Relaxed structures: P3221 SiO2(10-10) on P42/mbc SeO2(100)

3 cells of SiO2(10-10) on 2 of SeO2(100), with [1-210] along [001]; the film is strained by +3.8% and +2.1% in the plane and −1.3% along its normal. The learned potential PET-MAD placed the film on the substrate, for up to three pairs of terminations. DFT then relaxed up to 6 Å on each side of the interface, with the rest of the substrate held and the rest of the film rigid, and the same atoms of each slab alone.

The interface (170 O, 40 Se and 45 Si atoms), relaxed in r2SCAN+rVV10:
255
Lattice="5.0592 0 0 0 16.4874 0 0 0 57.6" pbc="T T F"
O 5.044 2.524 7.277
O 5.044 10.768 7.277
Se 5.049 2.302 8.85
Se 5.049 10.546 8.85
O 1.252 0.961 9.036
O 1.252 9.204 9.036
O 3.795 0.953 9.05
O 3.795 9.197 9.05
O 2.537 3.682 9.209
O 2.537 11.926 9.209
Se 2.529 5.262 9.567
Se 2.529 13.506 9.567
Se 2.516 1.067 10.273
Se 2.516 9.311 10.273
O 2.512 7.723 10.733
O 2.512 15.967 10.733
O 1.21 5.241 10.776
O 3.812 5.259 10.821
O 1.21 13.484 10.776
O 3.812 13.502 10.821
Se 5.05 6.588 10.957
Se 5.05 14.831 10.957
O 5.055 1.466 11.62
O 5.055 9.709 11.62
O 0.01 6.756 12.567
O 0.01 14.999 12.567
Se 5.058 1.723 13.224
Se 5.058 9.966 13.224
O 1.27 3.013 13.284
O 3.791 3.016 13.287
O 1.27 11.256 13.284
O 3.791 11.26 13.287
O 2.53 0.502 13.573
O 2.53 8.746 13.573
Se 2.53 7.13 13.857
Se 2.53 15.373 13.857
Se 2.53 3.008 14.575
Se 2.53 11.251 14.575
O 2.53 4.624 14.86
O 2.53 12.868 14.86
O 1.265 7.114 15.147
O 3.794 7.114 15.147
O 1.265 15.357 15.147
O 3.794 15.357 15.147
Se 0 5.824 15.163
Se 0 14.068 15.163
O 0 2.704 15.775
O 0 10.948 15.775
O 0 5.539 16.78
O 0 13.783 16.78
O 1.265 1.13 17.407
O 3.794 1.13 17.407
Se 0 2.42 17.391
O 1.265 9.374 17.407
O 3.794 9.374 17.407
Se 0 10.664 17.391
O 2.53 3.619 17.695
O 2.53 11.863 17.695
Se 2.53 5.236 17.979
Se 2.53 13.48 17.979
Se 2.53 1.114 18.697
Se 2.53 9.358 18.697
O 2.53 7.741 18.981
O 2.53 15.985 18.981
O 1.265 5.252 19.269
O 3.794 5.252 19.269
Se 0 6.542 19.285
O 1.265 13.495 19.269
O 3.794 13.495 19.269
Se 0 14.786 19.285
O 0 1.417 19.896
O 0 9.661 19.896
O 0 6.826 20.901
O 0 15.07 20.901
Se 0 1.702 21.513
O 1.265 2.992 21.529
O 3.794 2.992 21.529
Se 0 9.946 21.513
O 1.265 11.236 21.529
O 3.794 11.236 21.529
O 2.53 0.502 21.817
O 2.53 8.746 21.817
Se 2.53 7.13 22.101
Se 2.53 15.373 22.101
Se 2.53 3.008 22.819
Se 2.53 11.251 22.819
O 2.518 4.602 23.149
O 2.534 12.847 23.151
O 1.27 7.147 23.395
O 3.784 7.103 23.404
O 1.265 15.385 23.38
O 3.787 15.385 23.391
Se 0.018 5.855 23.472
Se 5.057 14.094 23.482
O 0.119 10.944 24.012
O 4.846 2.684 24.104
O 0.053 5.601 25.087
O 0.009 13.879 25.089
O 1.328 1.225 25.5
O 4.115 9.067 25.498
Se 4.873 10.498 25.564
Se 5.018 2.402 25.688
O 2.907 11.49 25.855
O 3.934 0.951 25.993
O 2.728 3.552 26.095
Se 2.495 13.037 26.343
Se 2.646 5.159 26.435
Se 2.396 0.914 26.921
O 2.242 15.807 27.086
O 1.201 12.69 27.284
O 1.356 9.042 27.484
O 4.112 5.13 27.596
Se 0.046 6.576 27.635
O 1.494 5.158 27.699
O 3.357 7.456 27.835
Se 2.925 9.146 27.894
O 3.709 12.995 27.987
Se 4.83 14.182 28.375
O 0.371 6.788 29.321
O 3.656 15.1 29.42
O 2.796 9.15 29.715
O 0.616 13.461 29.712
O 1.897 2.919 30.2
O 0.094 0.553 30.262
O 4.57 11.062 30.324
O 3.538 5.357 30.438
Si 4.943 6.141 30.75
Si 0.611 12.162 30.732
Si 3.861 16.094 30.694
Si 3.189 10.323 30.758
O 2.061 11.483 30.823
Si 1.27 1.536 30.883
O 2.56 0.546 30.97
Si 2.417 4.294 30.997
O 1.044 5.121 31.289
O 4.906 7.411 31.774
O 3.966 15.115 31.998
O 0.473 2.103 32.175
O 3.377 9.586 32.193
O 0.299 12.839 32.155
O 3.241 3.736 32.284
Si 4.17 8.35 32.899
Si 4.386 13.85 32.944
Si 4.308 2.76 33.008
O 3.355 1.593 33.577
O 3.158 7.277 33.568
O 3.21 12.888 33.554
O 0.047 9.058 34.049
O 0.038 3.566 34.144
O 0.142 14.521 34.158
O 1.283 0.365 34.702
O 1.288 5.841 34.701
O 1.313 11.332 34.695
Si 2.735 1.037 34.95
Si 2.727 6.55 34.937
Si 2.747 12.076 34.899
Si 0.202 4.752 35.202
Si 0.202 10.248 35.202
Si 0.202 15.744 35.202
O 3.807 5.433 35.43
O 3.807 10.929 35.43
O 3.807 16.425 35.43
O 2.619 2.251 36.015
O 2.619 7.747 36.015
O 2.619 13.243 36.015
O 0.729 4.089 36.578
O 0.729 9.585 36.578
O 0.729 15.081 36.578
Si 1.671 2.901 37.149
Si 1.671 8.397 37.149
Si 1.671 13.893 37.149
O 0.73 1.713 37.722
O 0.73 7.209 37.722
O 0.73 12.705 37.722
O 2.619 3.552 38.283
O 2.619 9.047 38.283
O 2.619 14.543 38.283
O 3.806 0.37 38.871
O 3.806 5.866 38.871
O 3.806 11.362 38.871
Si 0.202 1.049 39.098
Si 0.202 6.545 39.098
Si 0.202 12.041 39.098
Si 2.732 4.752 39.366
Si 2.732 10.248 39.366
Si 2.732 15.744 39.366
O 1.277 5.433 39.594
O 1.277 10.929 39.594
O 1.277 16.425 39.594
O 0.09 2.251 40.179
O 0.09 7.747 40.179
O 0.09 13.243 40.179
O 3.258 4.089 40.742
O 3.258 9.585 40.742
O 3.258 15.081 40.742
Si 4.201 2.901 41.314
Si 4.201 8.397 41.314
Si 4.201 13.893 41.314
O 3.26 1.713 41.887
O 3.26 7.209 41.887
O 3.26 12.705 41.887
O 0.09 3.552 42.448
O 0.09 9.047 42.448
O 0.09 14.543 42.448
O 1.276 0.37 43.035
O 1.276 5.866 43.035
O 1.276 11.362 43.035
Si 2.731 1.049 43.262
Si 2.731 6.545 43.262
Si 2.731 12.041 43.262
Si 0.202 4.752 43.531
Si 0.202 10.248 43.531
Si 0.202 15.744 43.531
O 3.807 5.433 43.759
O 3.807 10.929 43.759
O 3.807 16.425 43.759
O 2.619 2.251 44.343
O 2.619 7.747 44.343
O 2.619 13.243 44.343
O 0.73 4.084 44.906
O 0.73 9.58 44.906
O 0.73 15.075 44.906
Si 1.652 2.881 45.473
Si 1.652 8.377 45.473
Si 1.652 13.873 45.473
O 0.706 1.692 46.031
O 0.706 7.187 46.031
O 0.706 12.683 46.031
O 2.578 3.484 46.651
O 2.578 8.98 46.651
O 2.578 14.475 46.651
O 3.875 0.232 47.152
O 3.875 5.728 47.152
O 3.875 11.224 47.152
Si 0.222 0.99 47.402
Si 0.222 6.486 47.402
Si 0.222 11.982 47.402
Si 2.755 4.705 47.71
Si 2.755 10.201 47.71
Si 2.755 15.697 47.71
O 1.348 5.458 47.914
O 1.348 10.954 47.914
O 1.348 16.45 47.914
O 5.02 2.183 48.483
O 5.02 7.679 48.483
O 5.02 13.175 48.483
O 3.254 4.006 49.087
O 3.254 9.502 49.087
O 3.254 14.997 49.087
Si 3.723 2.502 49.39
Si 3.723 7.998 49.39
Si 3.723 13.494 49.39
O 3.01 1.498 50.267
O 3.01 6.994 50.267
O 3.01 12.49 50.267

The strained slab of P3221 SiO2(10-10) alone (90 O and 45 Si atoms), relaxed in r2SCAN+rVV10:
135
Lattice="5.0592 0 0 0 16.4874 0 0 0 34.56" pbc="T T F"
O 3.451 14.817 7.048
O 2.688 8.886 7.119
O 3.473 5.243 7.625
O 5.001 0.516 7.748
O 1.96 2.741 7.656
O 4.417 11.036 7.729
Si 3.13 9.983 8.071
Si 3.723 15.9 8.085
Si 1.2 1.321 8.317
Si 2.405 4.143 8.267
O 1.974 11.148 8.526
Si 0.529 11.72 8.494
O 2.494 0.454 8.582
O 1.031 4.907 8.679
Si 4.609 5.515 8.776
O 4.804 6.951 9.453
O 0.29 12.934 9.461
O 0.521 2.082 9.624
O 3.619 4.035 9.581
O 3.665 9.463 9.572
O 3.982 15.233 9.632
Si 4.404 2.744 10.445
Si 4.197 8.22 10.405
Si 4.385 13.897 10.388
O 3.275 1.773 11.022
O 3.035 7.293 11.046
O 3.276 12.832 10.994
O 0.108 3.569 11.573
O 0.061 8.94 11.573
O 0.179 14.446 11.661
O 1.283 0.363 12.148
O 1.322 11.3 12.109
O 1.279 5.822 12.155
Si 2.759 12.066 12.334
Si 2.738 1.035 12.376
Si 2.708 6.53 12.41
Si 0.205 4.735 12.65
Si 0.205 10.231 12.65
Si 0.205 15.727 12.65
O 3.81 5.416 12.878
O 3.81 10.912 12.878
O 3.81 16.408 12.878
O 2.623 2.234 13.463
O 2.623 7.73 13.463
O 2.623 13.226 13.463
O 0.732 4.072 14.027
O 0.732 9.568 14.027
O 0.732 15.064 14.027
Si 1.675 2.884 14.598
Si 1.675 8.38 14.598
Si 1.675 13.876 14.598
O 0.734 1.696 15.171
O 0.734 7.192 15.171
O 0.734 12.688 15.171
O 2.623 3.534 15.732
O 2.623 9.03 15.732
O 2.623 14.526 15.732
O 3.809 0.353 16.32
O 3.809 5.849 16.32
O 3.809 11.345 16.32
Si 0.205 1.032 16.547
Si 0.205 6.528 16.547
Si 0.205 12.024 16.547
Si 2.735 4.735 16.815
Si 2.735 10.231 16.815
Si 2.735 15.727 16.815
O 1.281 5.416 17.043
O 1.281 10.912 17.043
O 1.281 16.408 17.043
O 0.093 2.234 17.627
O 0.093 7.73 17.627
O 0.093 13.226 17.627
O 3.262 4.072 18.191
O 3.262 9.568 18.191
O 3.262 15.064 18.191
Si 4.204 2.884 18.762
Si 4.204 8.38 18.762
Si 4.204 13.876 18.762
O 3.263 1.696 19.335
O 3.263 7.192 19.335
O 3.263 12.688 19.335
O 0.093 3.534 19.896
O 0.093 9.03 19.896
O 0.093 14.526 19.896
O 1.28 0.353 20.484
O 1.28 5.849 20.484
O 1.28 11.345 20.484
Si 2.735 1.032 20.711
Si 2.735 6.528 20.711
Si 2.735 12.024 20.711
Si 0.205 4.735 20.979
Si 0.205 10.231 20.979
Si 0.205 15.727 20.979
O 3.81 5.416 21.207
O 3.81 10.912 21.207
O 3.81 16.408 21.207
O 2.623 2.234 21.792
O 2.623 7.73 21.792
O 2.623 13.226 21.792
O 0.733 4.067 22.355
O 0.733 9.563 22.355
O 0.733 15.059 22.355
Si 1.655 2.864 22.921
Si 1.655 8.36 22.921
Si 1.655 13.856 22.921
O 0.71 1.675 23.479
O 0.71 7.17 23.479
O 0.71 12.666 23.479
O 2.581 3.467 24.099
O 2.581 8.963 24.099
O 2.581 14.458 24.099
O 3.878 0.215 24.6
O 3.878 5.711 24.6
O 3.878 11.207 24.6
Si 0.225 0.973 24.85
Si 0.225 6.469 24.85
Si 0.225 11.964 24.85
Si 2.759 4.688 25.159
Si 2.759 10.184 25.159
Si 2.759 15.68 25.159
O 1.352 5.441 25.363
O 1.352 10.937 25.363
O 1.352 16.433 25.363
O 5.023 2.166 25.931
O 5.023 7.662 25.931
O 5.023 13.158 25.931
O 3.257 3.989 26.536
O 3.257 9.485 26.536
O 3.257 14.98 26.536
Si 3.726 2.485 26.839
Si 3.726 7.981 26.839
Si 3.726 13.476 26.839
O 3.014 1.482 27.715
O 3.014 6.977 27.715
O 3.014 12.473 27.715

The strained slab of P3221 SiO2(10-10) alone (90 O and 45 Si atoms), relaxed in r2SCAN+rVV10:
135
Lattice="5.0592 0 0 0 16.4874 0 0 0 33.6" pbc="T T F"
O 1.764 9.918 7.614
O 3.315 15.605 7.838
O 2.782 1.881 7.903
O 3.152 4.659 7.884
O 4.089 9.46 7.93
O 2.45 7.442 8.152
Si 0.389 10.112 8.37
Si 3.487 0.581 8.5
Si 2.749 3.358 8.737
Si 3.205 6.147 8.687
O 0.136 11.709 8.678
Si 2.71 9.095 8.811
O 5.003 0.938 8.882
O 4.782 6.481 8.969
O 1.434 14.062 9.009
Si 2.864 14.711 9.144
O 1.197 3.345 9.186
O 0.9 8.983 9.58
Si 0.37 12.946 9.641
Si 0.205 2.279 9.826
O 4.038 13.851 9.779
O 3.791 2.947 9.976
Si 4.985 7.725 10.027
O 2.701 10.721 9.953
O 2.714 16.334 9.994
O 2.551 5.54 10.073
O 3.516 8.359 10.217
O 0.979 12.494 11.048
O 0.909 1.583 11.115
O 0.704 7.06 11.297
Si 2.039 11.21 11.315
Si 1.905 0.355 11.438
Si 1.833 5.912 11.455
O 1.119 4.52 11.942
O 1.121 15.528 11.908
O 1.13 10.05 11.984
O 3 0.866 12.496
O 3 6.362 12.496
O 3 11.858 12.496
O 4.187 3.18 13.084
O 4.187 8.676 13.084
O 4.187 14.172 13.084
Si 0.582 3.86 13.31
Si 0.582 9.356 13.31
Si 0.582 14.851 13.31
Si 3.112 2.067 13.579
Si 3.112 7.563 13.579
Si 3.112 13.058 13.579
O 1.658 2.748 13.807
O 1.658 8.243 13.807
O 1.658 13.739 13.807
O 0.47 5.061 14.391
O 0.47 10.557 14.391
O 0.47 16.053 14.391
O 3.639 1.404 14.955
O 3.639 6.899 14.955
O 3.639 12.395 14.955
Si 4.581 0.216 15.526
Si 4.581 5.711 15.526
Si 4.581 11.207 15.526
O 3.64 4.523 16.099
O 3.64 10.019 16.099
O 3.64 15.515 16.099
O 0.47 0.866 16.66
O 0.47 6.362 16.66
O 0.47 11.858 16.66
O 1.657 3.18 17.248
O 1.657 8.676 17.248
O 1.657 14.172 17.248
Si 3.112 3.86 17.475
Si 3.112 9.356 17.475
Si 3.112 14.851 17.475
Si 0.582 2.067 17.743
Si 0.582 7.563 17.743
Si 0.582 13.058 17.743
O 4.188 2.748 17.971
O 4.188 8.243 17.971
O 4.188 13.739 17.971
O 3 5.061 18.555
O 3 10.557 18.555
O 3 16.053 18.555
O 1.109 1.404 19.119
O 1.109 6.899 19.119
O 1.109 12.395 19.119
Si 2.052 0.216 19.69
Si 2.052 5.711 19.69
Si 2.052 11.207 19.69
O 1.111 4.523 20.263
O 1.111 10.019 20.263
O 1.111 15.515 20.263
O 3 0.866 20.824
O 3 6.362 20.824
O 3 11.858 20.824
O 4.187 3.18 21.412
O 4.187 8.676 21.412
O 4.187 14.172 21.412
Si 0.582 3.86 21.639
Si 0.582 9.356 21.639
Si 0.582 14.851 21.639
Si 3.111 2.062 21.907
Si 3.111 7.558 21.907
Si 3.111 13.054 21.907
O 1.666 2.76 22.152
O 1.666 8.256 22.152
O 1.666 13.752 22.152
O 0.473 5.065 22.721
O 0.473 10.561 22.721
O 0.473 16.057 22.721
O 3.61 1.358 23.273
O 3.61 6.854 23.273
O 3.61 12.349 23.273
Si 4.556 0.185 23.856
Si 4.556 5.681 23.856
Si 4.556 11.177 23.856
O 3.768 4.45 24.502
O 3.768 9.945 24.502
O 3.768 15.441 24.502
O 0.462 0.939 24.955
O 0.462 6.435 24.955
O 0.462 11.931 24.955
O 2.168 2.81 25.713
O 2.168 8.306 25.713
O 2.168 13.802 25.713
Si 0.722 2.25 25.783
Si 0.722 7.746 25.783
Si 0.722 13.242 25.783
Si 3.298 4.025 26.046
Si 3.298 9.521 26.046
Si 3.298 15.017 26.046
O 4.618 3.03 26.477
O 4.618 8.525 26.477
O 4.618 14.021 26.477
O 2.856 5.166 26.956
O 2.856 10.662 26.956
O 2.856 16.158 26.956
